Relaxed surfaces of HfGaSb (Fdd2)

Miller indices refer to the conventional cell with roughly a = 9.6 Å, b = 5.4 Å, c = 9.3 Å. A slab's termination, or an adsorbate's site, needn't be the most stable one. Unless it was free, the lattice is the bulk crystal's, which may come from another functional.

A (111) slab (8 Ga, 8 Hf and 8 Sb atoms), relaxed in r2SCAN+rVV10 with the first 10 atoms held:
24
Lattice="5.3435 0 0 -1.3798 5.2958 0 0 0 30.7367" pbc="T T F"
Ga 2.62 0.683 12.049
Ga -0.052 2.814 13.098
Hf 0.031 0.008 13.419
Hf 2.703 2.14 14.468
Sb 1.304 4.603 14.844
Sb 0.012 1.439 15.893
Ga 4 3.913 16.245
Ga 2.708 0.749 17.295
Hf 1.411 3.239 17.616
Hf 0.119 0.074 18.665
Sb 1.541 0.183 7.329
Ga -0.082 2.302 8.017
Ga 2.626 4.846 8.799
Hf 2.623 2.056 9.281
Hf -0.023 4.193 10.129
Sb -0.084 1.333 10.686
Sb 2.609 3.519 11.677
Sb 4.079 2.563 19.13
Sb 1.432 4.651 20.107
Ga 1.432 1.747 20.452
Hf 4.233 1.152 21.827
Ga 4.094 3.921 22.034
Hf 1.445 3.286 22.71
Sb 1.682 0.552 23.492

A (111) slab (16 Ga, 16 Hf and 16 Sb atoms), relaxed in r2SCAN+rVV10 with the first 22 atoms held:
48
Lattice="5.4726 0 0 2.6945 10.3417 0 0 0 31.7858" pbc="T T F"
Ga 1.347 2.463 12.049
Ga 2.695 7.634 12.049
Ga 4.084 4.511 13.098
Ga 5.431 9.682 13.098
Hf 1.347 5.138 13.419
Hf 2.695 10.309 13.419
Hf 2.736 2.016 14.468
Hf 4.084 7.186 14.468
Sb 5.473 2.748 14.844
Sb 6.82 7.919 14.844
Sb 2.736 4.796 15.893
Sb 4.084 9.967 15.893
Ga 4.125 0.314 16.245
Ga 5.473 5.484 16.245
Ga 1.389 2.362 17.295
Ga 2.736 7.532 17.295
Hf 4.125 2.989 17.616
Hf 5.473 8.16 17.616
Hf 1.389 5.037 18.665
Hf 2.736 10.207 18.665
Sb 2.778 0.598 19.04
Sb 4.125 5.769 19.04
Sb 2.441 8.858 7.357
Ga 2.924 4.666 8.05
Ga 4.89 9.979 8.001
Ga 6.64 6.601 8.728
Ga 5.399 1.494 8.871
Hf 2.648 2.156 9.286
Hf 3.981 7.322 9.266
Hf 6.752 9.314 10.131
Hf 5.427 4.11 10.153
Sb 2.681 4.947 10.717
Sb 3.992 10.062 10.682
Sb 5.459 6.93 11.645
Sb 4.085 1.76 11.677
Sb 5.463 2.577 20.098
Sb 6.853 7.863 20.11
Ga 4.059 8.487 20.417
Ga 2.664 3.351 20.525
Ga 5.605 5.283 21.352
Hf 1.371 0.738 21.785
Hf 2.811 6.026 21.826
Ga 4.084 0.261 21.985
Hf 5.507 8.093 22.716
Hf 4.254 3.054 22.752
Sb 1.575 3.091 23.532
Sb 2.794 8.741 23.467
Sb 4.959 5.65 23.972

A (113) slab (10 Ga, 10 Hf and 10 Sb atoms), relaxed in r2SCAN+rVV10 with the first 9 atoms held:
30
Lattice="5.4726 0 0 -1.4308 8.438 0 0 0 25.9816" pbc="T T F"
Ga 2.695 2.293 10.767
Sb 4.042 5.102 10.762
Hf 4.084 0.701 12.643
Ga -0.042 3.548 12.696
Sb 1.305 6.357 12.69
Sb 1.347 1.15 13.333
Hf 2.695 3.932 13.286
Ga 4.042 6.779 13.338
Hf -0.042 5.187 15.215
Sb 2.791 5.768 7.163
Ga 1.107 3.006 7.648
Hf 5.405 0.128 7.746
Sb 2.657 0.707 7.657
Ga -0.139 6.128 8.198
Hf 3.929 3.393 8.285
Hf 1.327 4.622 10.004
Ga 2.613 7.429 9.961
Sb -0.042 1.851 10.157
Hf -0.07 7.836 10.597
Sb 4.061 2.388 15.273
Ga 1.315 7.98 15.281
Ga 1.288 2.762 15.777
Sb 2.706 5.604 15.882
Hf -1.373 8.432 15.926
Hf 2.658 1.24 17.665
Ga 3.946 3.879 17.98
Hf 1.236 4.312 18.119
Sb -0.125 6.806 18.078
Ga 2.609 7.238 18.171
Sb -0.032 1.642 18.713

A (100) slab (6 Ga, 6 Hf and 6 Sb atoms), relaxed in r2SCAN+rVV10:
18
Lattice="5.3435 0 0 -2.5838 4.6772 0 0 0 26.8786" pbc="T T F"
Sb 0.06 3.133 7.114
Ga 2.617 1.567 7.543
Hf 5.316 0.047 7.606
Hf -1.252 2.345 9.774
Ga 1.41 3.846 9.821
Sb 1.409 0.767 9.895
Sb 4.07 0.771 12.216
Ga -1.253 3.86 12.247
Hf 1.356 2.357 12.283
Hf 2.648 0.019 14.595
Ga 0.038 1.521 14.632
Sb 2.778 3.109 14.662
Sb 0.117 3.106 16.983
Hf 0.04 0.006 17.104
Ga 2.702 1.508 17.058
Hf 4.024 2.386 19.272
Ga 1.325 3.906 19.336
Sb 1.351 0.795 19.765

A (110) slab (10 Ga, 10 Hf and 10 Sb atoms), relaxed in r2SCAN+rVV10:
30
Lattice="5.4726 0 0 0 9.2043 0 0 0 24.43" pbc="T T F"
Sb 5.459 2.825 7.037
Sb 2.613 5.284 7.367
Ga 2.752 8.565 7.548
Hf 2.746 2.263 7.644
Ga 5.086 6.404 7.554
Hf 0.008 9.184 7.673
Ga 1.35 3.83 9.696
Hf 1.368 6.839 9.742
Hf 4.135 4.53 9.763
Sb 1.428 0.813 9.903
Ga 4.208 1.599 9.866
Sb 4.082 7.691 9.913
Hf 0.042 2.28 12.215
Sb 2.778 3.163 12.215
Sb 0.042 5.342 12.215
Ga 2.778 6.161 12.215
Ga 0.042 8.484 12.215
Hf 2.778 9.184 12.215
Sb 4.128 0.813 14.527
Sb 1.474 7.691 14.517
Ga 1.348 1.599 14.564
Ga 4.206 3.83 14.734
Hf 1.421 4.53 14.667
Hf 4.188 6.839 14.688
Hf 2.81 2.263 16.786
Hf 0.075 9.184 16.757
Ga 0.47 6.404 16.876
Ga 2.804 8.565 16.882
Sb 2.943 5.284 17.063
Sb 0.097 2.825 17.393
